Relaxed structures from a DFT study of Sb on Rh's site at the coherent twin boundary on (111) in Rh (Fm-3m)

They can include metastable forms and reference structures, such as a clean host or a free molecule. Learned potentials proposed many of the starting structures, and made any amorphous part.

A guest at one site (Rh191Sb), relaxed in r2SCAN:
192
Lattice="8.0634 -4.6554 0 0 9.3109 0 0 0 35.1183" pbc="T T T"
Rh 5.376 -3.104 2.18
Rh 1.344 -0.776 2.178
Rh 4.032 -0.776 2.178
Rh 6.72 -0.776 2.183
Rh 0 1.551 2.178
Rh 2.688 1.552 2.185
Rh 5.375 1.551 2.178
Rh 1.344 3.88 2.178
Rh 4.031 3.88 2.178
Rh 6.719 3.879 2.183
Rh 0 6.207 2.18
Rh 2.688 6.207 2.183
Rh 6.722 -3.875 4.377
Rh 5.37 -1.552 4.377
Rh 8.052 -1.545 4.36
Rh 1.343 0.775 4.376
Rh 4.032 0.775 4.376
Rh 6.717 0.78 4.377
Rh 2.688 3.104 4.376
Rh 5.388 3.111 4.36
Rh 1.341 5.427 4.377
Rh 4.034 5.427 4.377
Rh 2.688 7.745 4.36
Rh 0.005 7.759 4.377
Rh 2.688 -0.021 6.543
Rh 1.326 2.338 6.543
Rh 4.05 2.338 6.543
Rh 6.715 -2.325 6.565
Rh 5.379 -0.002 6.564
Rh 8.059 0.002 6.565
Rh 6.724 2.331 6.565
Rh 2.688 4.659 6.564
Rh 5.38 4.657 6.565
Rh 8.06 4.654 6.564
Rh 1.345 6.978 6.565
Rh 4.031 6.978 6.565
Rh 5.376 -3.104 8.777
Rh 8.03 -3.113 8.777
Rh 4.056 -0.8 8.777
Rh 6.726 -0.78 8.777
Rh 5.409 1.543 8.777
Sb 2.688 1.552 8.777
Rh 1.335 3.913 8.777
Rh 4.04 3.913 8.777
Rh 6.713 3.876 8.777
Rh 0 6.207 8.777
Rh 2.688 6.214 8.777
Rh 1.319 8.511 8.777
Rh 6.715 -2.325 10.99
Rh 2.688 -0.021 11.011
Rh 5.379 -0.002 10.99
Rh 8.059 0.002 10.99
Rh 1.326 2.338 11.011
Rh 4.05 2.338 11.011
Rh 6.724 2.331 10.99
Rh 2.688 4.659 10.99
Rh 5.38 4.657 10.99
Rh 8.06 4.654 10.99
Rh 1.345 6.978 10.99
Rh 4.031 6.978 10.99
Rh 6.722 -3.875 13.177
Rh 5.37 -1.552 13.177
Rh 8.052 -1.545 13.195
Rh 1.343 0.775 13.179
Rh 4.032 0.775 13.179
Rh 6.717 0.78 13.177
Rh 2.688 3.104 13.179
Rh 5.388 3.111 13.195
Rh 1.341 5.427 13.177
Rh 4.034 5.427 13.177
Rh 2.688 7.745 13.195
Rh 0.005 7.759 13.177
Rh 5.376 -3.104 15.375
Rh 1.344 -0.776 15.376
Rh 4.032 -0.776 15.376
Rh 6.72 -0.776 15.372
Rh 0 1.551 15.376
Rh 2.688 1.552 15.37
Rh 5.375 1.551 15.376
Rh 1.344 3.88 15.376
Rh 4.031 3.88 15.376
Rh 6.719 3.879 15.372
Rh 0 6.207 15.375
Rh 2.688 6.207 15.372
Rh 4.031 -2.328 17.569
Rh 6.719 -2.327 17.569
Rh 2.688 0.001 17.566
Rh 5.377 -0.001 17.565
Rh 1.344 2.327 17.566
Rh 4.031 2.327 17.566
Rh 6.72 2.328 17.569
Rh -0.001 4.655 17.569
Rh 2.688 4.657 17.565
Rh 5.376 4.655 17.569
Rh 8.062 4.655 17.565
Rh 1.344 6.983 17.569
Rh 6.72 -3.879 19.76
Rh 2.688 -1.552 19.761
Rh 5.376 -1.552 19.76
Rh 1.345 0.776 19.761
Rh 4.031 0.776 19.761
Rh 6.719 0.776 19.76
Rh 0 3.104 19.761
Rh 2.688 3.103 19.761
Rh 5.375 3.104 19.761
Rh 1.344 5.431 19.76
Rh 4.032 5.431 19.76
Rh 0 7.759 19.76
Rh 5.376 -3.104 21.954
Rh 1.344 -0.776 21.954
Rh 4.032 -0.776 21.954
Rh 6.719 -0.776 21.953
Rh 0 1.552 21.954
Rh 2.688 1.552 21.955
Rh 5.376 1.552 21.954
Rh 1.344 3.88 21.954
Rh 4.032 3.88 21.954
Rh 6.72 3.88 21.953
Rh 0 6.207 21.954
Rh 2.688 6.207 21.953
Rh 4.032 -2.328 24.139
Rh 6.72 -2.328 24.139
Rh -0.001 0 24.139
Rh 2.688 0 24.139
Rh 5.376 0 24.139
Rh 1.344 2.328 24.139
Rh 4.032 2.328 24.139
Rh 6.719 2.328 24.139
Rh 0 4.655 24.139
Rh 2.688 4.656 24.139
Rh 5.376 4.655 24.139
Rh 1.344 6.983 24.139
Rh 6.719 -3.879 26.336
Rh 2.688 -1.552 26.336
Rh 5.375 -1.552 26.336
Rh 1.344 0.776 26.336
Rh 4.031 0.776 26.336
Rh 6.72 0.776 26.336
Rh 0 3.104 26.336
Rh 2.688 3.103 26.336
Rh 5.375 3.104 26.336
Rh 1.344 5.431 26.336
Rh 4.032 5.431 26.336
Rh 0 7.759 26.336
Rh 4.032 -2.328 28.534
Rh 6.72 -2.328 28.534
Rh -0.001 0 28.534
Rh 2.688 0 28.534
Rh 5.376 0 28.534
Rh 1.344 2.328 28.534
Rh 4.032 2.328 28.534
Rh 6.719 2.328 28.534
Rh 0 4.655 28.534
Rh 2.688 4.656 28.534
Rh 5.376 4.655 28.534
Rh 1.344 6.983 28.534
Rh 5.376 -3.104 30.719
Rh 1.344 -0.776 30.719
Rh 4.032 -0.776 30.719
Rh 6.719 -0.776 30.72
Rh 0 1.552 30.719
Rh 2.688 1.552 30.718
Rh 5.376 1.552 30.719
Rh 1.344 3.88 30.719
Rh 4.032 3.88 30.719
Rh 6.72 3.88 30.72
Rh 0 6.207 30.719
Rh 2.688 6.207 30.72
Rh 6.72 -3.879 32.913
Rh 2.688 -1.552 32.912
Rh 5.376 -1.552 32.913
Rh 1.345 0.776 32.912
Rh 4.031 0.776 32.912
Rh 6.719 0.776 32.913
Rh 0 3.104 32.912
Rh 2.688 3.103 32.912
Rh 5.375 3.104 32.912
Rh 1.344 5.431 32.913
Rh 4.032 5.431 32.913
Rh 0 7.759 32.913
Rh 4.031 -2.328 35.104
Rh 6.719 -2.327 35.104
Rh 2.688 0.001 35.106
Rh 5.377 -0.001 35.108
Rh 1.344 2.327 35.106
Rh 4.031 2.327 35.106
Rh 6.72 2.328 35.104
Rh -0.001 4.655 35.104
Rh 2.688 4.657 35.108
Rh 5.376 4.655 35.104
Rh 8.062 4.655 35.108
Rh 1.344 6.983 35.104

A guest at one site (Rh191Sb), relaxed in r2SCAN:
192
Lattice="8.0634 -4.6554 0 0 9.3109 0 0 0 35.1183" pbc="T T T"
Rh 5.365 -3.098 2.165
Rh 1.344 -0.776 2.176
Rh 4.028 -0.772 2.183
Rh 6.718 -0.781 2.183
Rh 0 1.552 2.176
Rh 2.698 1.558 2.165
Rh 5.381 1.553 2.183
Rh 1.346 3.875 2.183
Rh 4.035 3.884 2.183
Rh 6.72 3.88 2.176
Rh 0 6.195 2.165
Rh 2.683 6.208 2.183
Rh 6.701 -3.869 4.349
Rh 1.363 0.787 4.349
Rh 0 7.737 4.349
Rh 2.689 -1.552 4.381
Rh 5.369 -1.549 4.38
Rh 4.037 0.78 4.38
Rh 6.72 0.769 4.38
Rh 0 3.105 4.381
Rh 2.695 3.106 4.38
Rh 5.375 3.103 4.381
Rh 1.343 5.424 4.38
Rh 4.026 5.436 4.38
Rh 4.033 -2.328 6.578
Rh 6.705 -2.302 6.575
Sb 0 0 6.591
Rh 2.717 0 6.575
Rh 5.376 0 6.576
Rh 4.031 2.327 6.578
Rh 6.705 2.302 6.575
Rh 1.359 2.353 6.575
Rh 0 4.657 6.578
Rh 2.688 4.655 6.576
Rh 5.346 4.656 6.575
Rh 1.359 6.957 6.575
Rh 5.374 -3.102 8.789
Rh 1.37 -0.791 8.814
Rh 4.035 -0.777 8.787
Rh 6.719 -0.772 8.787
Rh 5.373 1.549 8.787
Rh 0 1.582 8.814
Rh 2.69 1.553 8.789
Rh 1.345 3.883 8.787
Rh 4.028 3.878 8.787
Rh 6.694 3.864 8.814
Rh 0 6.205 8.789
Rh 2.691 6.205 8.787
Rh 4.031 -2.327 10.992
Rh 6.715 -2.327 10.996
Rh 0 0 10.99
Rh 2.691 0.004 10.996
Rh 5.376 0 10.99
Rh 1.349 2.328 10.996
Rh 4.033 2.328 10.992
Rh 6.722 2.323 10.996
Rh 0 4.654 10.992
Rh 2.688 4.655 10.99
Rh 5.373 4.659 10.996
Rh 1.342 6.979 10.996
Rh 6.719 -3.879 13.177
Rh 2.689 -1.552 13.178
Rh 5.375 -1.551 13.177
Rh 1.344 0.776 13.177
Rh 4.033 0.776 13.177
Rh 6.719 0.775 13.177
Rh 0 3.105 13.178
Rh 2.688 3.105 13.177
Rh 5.374 3.103 13.178
Rh 1.345 5.431 13.177
Rh 4.031 5.431 13.177
Rh 0 7.759 13.177
Rh 5.375 -3.104 15.371
Rh 1.344 -0.776 15.371
Rh 4.032 -0.776 15.372
Rh 6.719 -0.776 15.372
Rh 0 1.551 15.371
Rh 2.688 1.552 15.371
Rh 5.376 1.552 15.372
Rh 1.344 3.879 15.372
Rh 4.032 3.88 15.372
Rh 6.72 3.88 15.371
Rh 0 6.207 15.371
Rh 2.688 6.207 15.372
Rh 4.032 -2.328 17.564
Rh 6.72 -2.328 17.565
Rh 0 0 17.564
Rh 2.688 0 17.565
Rh 5.376 0 17.563
Rh 1.344 2.327 17.565
Rh 4.032 2.328 17.564
Rh 6.72 2.328 17.565
Rh 0 4.655 17.564
Rh 2.688 4.655 17.563
Rh 5.376 4.656 17.565
Rh 1.344 6.983 17.565
Rh 6.72 -3.88 19.758
Rh 2.688 -1.552 19.758
Rh 5.376 -1.552 19.757
Rh 1.344 0.776 19.758
Rh 4.032 0.776 19.757
Rh 6.719 0.776 19.757
Rh 0 3.103 19.758
Rh 2.688 3.104 19.757
Rh 5.376 3.104 19.758
Rh 1.344 5.431 19.757
Rh 4.032 5.431 19.757
Rh 0 7.759 19.758
Rh 5.376 -3.104 21.951
Rh 1.344 -0.776 21.952
Rh 4.032 -0.776 21.951
Rh 6.72 -0.776 21.951
Rh 0 1.552 21.952
Rh 2.688 1.552 21.951
Rh 5.375 1.552 21.951
Rh 1.344 3.88 21.951
Rh 4.032 3.879 21.951
Rh 6.719 3.879 21.952
Rh 0 6.207 21.951
Rh 2.688 6.207 21.951
Rh 4.032 -2.328 24.137
Rh 6.719 -2.328 24.136
Rh 0 0 24.136
Rh 2.688 0 24.136
Rh 5.376 0 24.136
Rh 1.344 2.328 24.136
Rh 4.032 2.328 24.137
Rh 6.72 2.328 24.136
Rh 0 4.655 24.137
Rh 2.688 4.655 24.136
Rh 5.376 4.656 24.136
Rh 1.344 6.983 24.136
Rh 6.72 -3.88 26.334
Rh 2.688 -1.552 26.334
Rh 5.376 -1.552 26.334
Rh 1.344 0.776 26.334
Rh 4.032 0.776 26.334
Rh 6.719 0.776 26.334
Rh 0 3.104 26.334
Rh 2.688 3.104 26.334
Rh 5.376 3.104 26.334
Rh 1.344 5.431 26.334
Rh 4.032 5.431 26.334
Rh 0 7.759 26.334
Rh 4.031 -2.327 28.533
Rh 6.719 -2.327 28.531
Rh 0 0 28.531
Rh 2.688 0 28.531
Rh 5.376 0 28.532
Rh 1.344 2.328 28.531
Rh 4.032 2.328 28.533
Rh 6.719 2.327 28.531
Rh 0 4.655 28.533
Rh 2.688 4.655 28.532
Rh 5.375 4.656 28.531
Rh 1.344 6.983 28.531
Rh 5.376 -3.104 30.717
Rh 1.343 -0.776 30.715
Rh 4.031 -0.776 30.718
Rh 6.72 -0.776 30.718
Rh 0 1.551 30.715
Rh 2.688 1.552 30.717
Rh 5.376 1.552 30.718
Rh 1.344 3.879 30.718
Rh 4.032 3.88 30.718
Rh 6.72 3.88 30.715
Rh 0 6.208 30.717
Rh 2.687 6.208 30.718
Rh 6.72 -3.88 32.911
Rh 2.689 -1.552 32.913
Rh 5.375 -1.552 32.91
Rh 1.344 0.776 32.911
Rh 4.032 0.777 32.91
Rh 6.72 0.775 32.91
Rh 0 3.105 32.913
Rh 2.689 3.104 32.91
Rh 5.375 3.103 32.913
Rh 1.343 5.43 32.91
Rh 4.031 5.432 32.91
Rh 0 7.759 32.911
Rh 4.032 -2.328 35.108
Rh 6.72 -2.327 35.101
Rh 0 0 35.105
Rh 2.688 -0.001 35.101
Rh 5.376 0 35.104
Rh 1.344 2.328 35.101
Rh 4.031 2.327 35.108
Rh 6.719 2.328 35.101
Rh 0 4.656 35.108
Rh 2.688 4.655 35.104
Rh 5.375 4.655 35.101
Rh 1.345 6.983 35.101

A guest at one site (Rh191Sb), relaxed in r2SCAN:
192
Lattice="8.0634 -4.6554 0 0 9.3109 0 0 0 35.1183" pbc="T T T"
Rh 5.37 -3.099 2.184
Rh 8.044 -3.092 2.151
Rh 4.033 -0.776 2.185
Rh 6.713 -0.774 2.184
Rh 2.707 1.563 2.151
Rh 5.381 1.557 2.184
Rh 1.344 3.88 2.185
Rh 4.039 3.882 2.184
Rh 6.719 3.879 2.185
Rh 0.001 6.2 2.184
Rh 2.686 6.2 2.184
Rh 1.344 8.513 2.151
Rh 5.375 -1.552 4.39
Rh 8.048 -1.525 4.389
Sb 1.344 0.776 4.384
Rh 4.062 0.776 4.389
Rh 6.72 0.776 4.39
Rh 2.703 3.13 4.389
Rh 5.376 3.104 4.39
Rh 8.048 3.077 4.389
Rh 1.344 5.431 4.39
Rh 4.032 5.431 4.39
Rh 6.689 5.431 4.389
Rh 2.703 7.733 4.389
Rh 4.039 -2.33 6.585
Rh 6.718 -2.327 6.584
Rh 2.703 -0.009 6.618
Rh 5.381 -0.005 6.585
Rh 1.344 2.346 6.618
Rh 4.033 2.328 6.584
Rh 6.713 2.326 6.585
Rh 8.048 4.646 6.618
Rh 0.002 4.663 6.585
Rh 2.686 4.663 6.585
Rh 5.37 4.651 6.585
Rh 1.344 6.982 6.584
Rh 8.062 -3.103 8.796
Rh 4.041 -0.781 8.806
Rh 6.724 -0.776 8.786
Rh 5.373 1.547 8.786
Rh 2.69 1.553 8.796
Rh 8.061 1.556 8.786
Rh 1.344 3.89 8.806
Rh 4.027 3.88 8.786
Rh 6.711 3.874 8.806
Rh 2.69 6.211 8.786
Rh 5.378 6.203 8.786
Rh 1.344 8.533 8.796
Rh 4.034 -2.328 10.99
Rh 6.719 -2.327 10.99
Rh 0 0 10.991
Rh 2.688 0 10.991
Rh 5.377 -0.001 10.99
Rh 1.344 2.328 10.991
Rh 4.032 2.328 10.99
Rh 6.718 2.327 10.99
Rh 0 4.658 10.99
Rh 2.687 4.658 10.99
Rh 5.374 4.654 10.99
Rh 1.344 6.983 10.99
Rh 6.719 -3.879 13.175
Rh 2.688 -1.552 13.175
Rh 5.375 -1.552 13.176
Rh 1.344 0.776 13.174
Rh 4.032 0.776 13.175
Rh 6.72 0.776 13.172
Rh 0 3.104 13.175
Rh 2.688 3.104 13.175
Rh 5.376 3.104 13.176
Rh 1.344 5.431 13.176
Rh 4.032 5.431 13.172
Rh 0 7.759 13.175
Rh 5.376 -3.104 15.369
Rh 1.344 -0.776 15.369
Rh 4.032 -0.776 15.369
Rh 6.72 -0.776 15.369
Rh 0 1.552 15.369
Rh 2.688 1.552 15.369
Rh 5.375 1.552 15.369
Rh 1.344 3.88 15.369
Rh 4.032 3.879 15.369
Rh 6.719 3.879 15.369
Rh 0 6.208 15.369
Rh 2.688 6.208 15.369
Rh 4.032 -2.328 17.562
Rh 6.72 -2.328 17.562
Rh 0 0 17.562
Rh 2.688 0 17.562
Rh 5.376 0 17.562
Rh 1.344 2.328 17.562
Rh 4.032 2.328 17.562
Rh 6.719 2.328 17.562
Rh 0 4.656 17.562
Rh 2.688 4.656 17.562
Rh 5.376 4.655 17.562
Rh 1.344 6.983 17.562
Rh 6.72 -3.88 19.755
Rh 2.688 -1.552 19.755
Rh 5.375 -1.552 19.755
Rh 1.344 0.776 19.755
Rh 4.032 0.776 19.755
Rh 6.72 0.776 19.755
Rh 0 3.104 19.755
Rh 2.688 3.104 19.755
Rh 5.376 3.104 19.755
Rh 1.344 5.431 19.755
Rh 4.032 5.431 19.755
Rh 0 7.759 19.755
Rh 5.376 -3.104 21.949
Rh 1.344 -0.776 21.949
Rh 4.032 -0.776 21.949
Rh 6.72 -0.776 21.949
Rh 0 1.552 21.949
Rh 2.688 1.552 21.949
Rh 5.376 1.552 21.949
Rh 1.344 3.88 21.949
Rh 4.032 3.879 21.949
Rh 6.719 3.879 21.949
Rh 0 6.207 21.949
Rh 2.688 6.207 21.949
Rh 4.032 -2.328 24.134
Rh 6.719 -2.328 24.134
Rh 0 0 24.134
Rh 2.688 0 24.134
Rh 5.376 0 24.134
Rh 1.344 2.328 24.134
Rh 4.032 2.328 24.134
Rh 6.719 2.328 24.134
Rh 0 4.656 24.134
Rh 2.688 4.656 24.134
Rh 5.376 4.655 24.134
Rh 1.344 6.983 24.134
Rh 6.719 -3.879 26.331
Rh 2.688 -1.552 26.331
Rh 5.375 -1.552 26.333
Rh 1.344 0.776 26.33
Rh 4.032 0.776 26.331
Rh 6.72 0.776 26.331
Rh 0 3.104 26.331
Rh 2.688 3.104 26.331
Rh 5.376 3.104 26.333
Rh 1.344 5.431 26.333
Rh 4.032 5.431 26.331
Rh 0 7.759 26.331
Rh 4.032 -2.327 28.53
Rh 6.72 -2.328 28.529
Rh 0.001 0 28.528
Rh 2.687 0 28.528
Rh 5.375 0 28.53
Rh 1.344 2.327 28.528
Rh 4.032 2.328 28.529
Rh 6.72 2.328 28.53
Rh 0 4.655 28.53
Rh 2.688 4.655 28.53
Rh 5.376 4.655 28.53
Rh 1.344 6.983 28.529
Rh 5.375 -3.103 30.714
Rh 1.344 -0.776 30.714
Rh 4.032 -0.776 30.717
Rh 6.719 -0.776 30.714
Rh 0 1.552 30.714
Rh 2.688 1.552 30.714
Rh 5.376 1.553 30.714
Rh 1.344 3.88 30.717
Rh 4.033 3.88 30.714
Rh 6.719 3.879 30.717
Rh 0 6.206 30.714
Rh 2.687 6.206 30.714
Rh 6.719 -3.88 32.906
Rh 2.688 -1.552 32.906
Rh 5.375 -1.552 32.912
Rh 1.344 0.776 32.909
Rh 4.032 0.776 32.906
Rh 6.72 0.776 32.91
Rh 0 3.104 32.906
Rh 2.688 3.104 32.906
Rh 5.376 3.104 32.912
Rh 1.344 5.431 32.912
Rh 4.032 5.431 32.91
Rh -0.001 7.759 32.906
Rh 6.709 -2.322 35.088
Rh 0 0 35.098
Rh 2.688 0 35.098
Rh 5.373 0.004 35.107
Rh 8.061 -0.005 35.107
Rh 1.344 2.328 35.098
Rh 4.042 2.334 35.088
Rh 6.725 2.328 35.107
Rh 2.69 4.651 35.107
Rh 5.379 4.66 35.107
Rh 1.344 6.971 35.088
Rh 4.027 6.984 35.107

A guest at one site (Rh191Sb), relaxed in r2SCAN:
192
Lattice="8.0634 -4.6554 0 0 9.3109 0 0 0 35.1183" pbc="T T T"
Rh 5.376 -3.104 2.193
Rh 8.033 -3.104 2.193
Rh 4.047 -0.802 2.193
Rh 6.719 -0.776 2.194
Sb 2.688 1.552 2.191
Rh 5.406 1.552 2.193
Rh 1.329 3.906 2.193
Rh 4.047 3.906 2.193
Rh 6.72 3.88 2.194
Rh 0 6.207 2.193
Rh 2.688 6.207 2.194
Rh 1.328 8.509 2.193
Rh 2.688 -1.553 4.397
Rh 5.382 -1.554 4.399
Rh 1.325 0.765 4.43
Rh 4.051 0.765 4.43
Rh 6.725 0.771 4.399
Rh -0.001 3.104 4.397
Rh 2.688 3.126 4.43
Rh 5.376 3.104 4.397
Rh 8.057 3.101 4.399
Rh 1.345 5.438 4.399
Rh 4.03 5.438 4.399
Rh 6.714 5.427 4.399
Rh 4.034 -2.323 6.586
Rh 6.723 -2.332 6.586
Rh 2.688 0 6.595
Rh 5.387 -0.007 6.605
Rh 1.344 2.328 6.595
Rh 4.032 2.328 6.595
Rh 6.716 2.323 6.586
Rh 8.052 4.649 6.605
Rh 0.005 4.655 6.586
Rh 2.688 4.669 6.605
Rh 5.37 4.655 6.586
Rh 1.342 6.988 6.586
Rh 5.376 -3.104 8.788
Rh 8.062 -3.104 8.792
Rh 4.032 -0.777 8.792
Rh 6.718 -0.775 8.785
Rh 2.688 1.552 8.789
Rh 5.377 1.552 8.792
Rh 1.343 3.88 8.792
Rh 4.032 3.88 8.792
Rh 6.721 3.88 8.785
Rh 0 6.207 8.788
Rh 2.688 6.206 8.785
Rh 1.343 8.534 8.792
Rh 6.719 -2.326 10.987
Rh 0 0 10.988
Rh 2.688 0 10.987
Rh 5.376 0 10.988
Rh 8.062 0 10.987
Rh 1.344 2.328 10.987
Rh 4.032 2.328 10.987
Rh 6.72 2.329 10.987
Rh 2.688 4.656 10.988
Rh 5.377 4.655 10.987
Rh 1.345 6.982 10.987
Rh 4.031 6.982 10.987
Rh 6.719 -3.88 13.173
Rh 2.688 -1.552 13.172
Rh 5.376 -1.552 13.173
Rh 1.344 0.776 13.173
Rh 4.032 0.776 13.173
Rh 6.72 0.776 13.173
Rh 0 3.104 13.172
Rh 2.688 3.104 13.173
Rh 5.376 3.104 13.172
Rh 1.344 5.432 13.173
Rh 4.032 5.432 13.173
Rh 0 7.759 13.173
Rh 5.376 -3.104 15.367
Rh 1.344 -0.776 15.366
Rh 4.032 -0.776 15.366
Rh 6.719 -0.776 15.366
Rh 0 1.552 15.366
Rh 2.688 1.552 15.366
Rh 5.376 1.552 15.366
Rh 1.344 3.879 15.366
Rh 4.032 3.879 15.366
Rh 6.72 3.88 15.366
Rh 0 6.207 15.367
Rh 2.688 6.207 15.366
Rh 4.032 -2.328 17.559
Rh 6.72 -2.328 17.559
Rh 0 0 17.559
Rh 2.688 0 17.559
Rh 5.376 0 17.559
Rh 1.344 2.328 17.559
Rh 4.032 2.328 17.559
Rh 6.719 2.328 17.559
Rh 0 4.655 17.559
Rh 2.688 4.656 17.559
Rh 5.376 4.655 17.559
Rh 1.344 6.983 17.559
Rh 6.72 -3.88 19.752
Rh 2.688 -1.552 19.752
Rh 5.376 -1.552 19.752
Rh 1.344 0.776 19.752
Rh 4.032 0.776 19.752
Rh 6.719 0.776 19.752
Rh 0 3.104 19.752
Rh 2.688 3.104 19.752
Rh 5.375 3.104 19.752
Rh 1.344 5.431 19.752
Rh 4.032 5.431 19.752
Rh 0 7.759 19.752
Rh 5.376 -3.104 21.946
Rh 1.344 -0.776 21.947
Rh 4.032 -0.776 21.947
Rh 6.719 -0.776 21.947
Rh 0 1.552 21.947
Rh 2.688 1.552 21.946
Rh 5.376 1.552 21.947
Rh 1.344 3.88 21.947
Rh 4.032 3.88 21.947
Rh 6.72 3.88 21.947
Rh 0 6.207 21.946
Rh 2.688 6.207 21.947
Rh 4.032 -2.327 24.132
Rh 6.72 -2.328 24.132
Rh 0 0 24.132
Rh 2.688 0 24.131
Rh 5.376 0 24.132
Rh 1.344 2.328 24.131
Rh 4.032 2.328 24.131
Rh 6.719 2.328 24.132
Rh 0 4.655 24.132
Rh 2.688 4.655 24.132
Rh 5.375 4.655 24.132
Rh 1.344 6.983 24.132
Rh 6.72 -3.879 26.33
Rh 2.688 -1.552 26.329
Rh 5.375 -1.552 26.33
Rh 1.344 0.776 26.328
Rh 4.031 0.776 26.328
Rh 6.719 0.776 26.33
Rh 0 3.103 26.329
Rh 2.688 3.103 26.328
Rh 5.375 3.103 26.329
Rh 1.344 5.431 26.33
Rh 4.032 5.431 26.33
Rh 0 7.759 26.33
Rh 6.719 -2.327 28.526
Rh 2.688 0 28.527
Rh 5.377 -0.001 28.529
Rh 8.062 0 28.526
Rh 1.344 2.327 28.527
Rh 4.031 2.327 28.527
Rh 6.72 2.329 28.526
Rh 2.688 4.657 28.529
Rh 5.377 4.656 28.526
Rh 8.062 4.655 28.529
Rh 1.344 6.982 28.526
Rh 4.031 6.982 28.526
Rh 5.376 -3.104 30.713
Rh 1.343 -0.776 30.709
Rh 4.032 -0.776 30.709
Rh 6.72 -0.776 30.716
Rh -0.001 1.551 30.709
Rh 2.688 1.552 30.713
Rh 5.376 1.551 30.709
Rh 1.344 3.88 30.709
Rh 4.032 3.88 30.709
Rh 6.719 3.879 30.716
Rh 0 6.207 30.713
Rh 2.688 6.208 30.716
Rh 6.723 -3.875 32.911
Rh 5.37 -1.551 32.911
Rh 8.053 -1.546 32.893
Rh 1.344 0.776 32.903
Rh 4.032 0.776 32.903
Rh 6.716 0.78 32.911
Rh 2.688 3.104 32.903
Rh 5.386 3.11 32.893
Rh 1.342 5.426 32.911
Rh 4.034 5.426 32.911
Rh 2.688 7.747 32.893
Rh 0.005 7.76 32.911
Rh 6.714 -2.323 35.107
Rh -0.001 0 35.108
Rh 2.688 -0.022 35.074
Rh 5.376 0 35.108
Rh 8.057 0.002 35.107
Rh 1.325 2.339 35.074
Rh 4.051 2.339 35.074
Rh 6.725 2.332 35.107
Rh 2.688 4.656 35.108
Rh 5.382 4.658 35.107
Rh 1.345 6.976 35.107
Rh 4.03 6.976 35.107
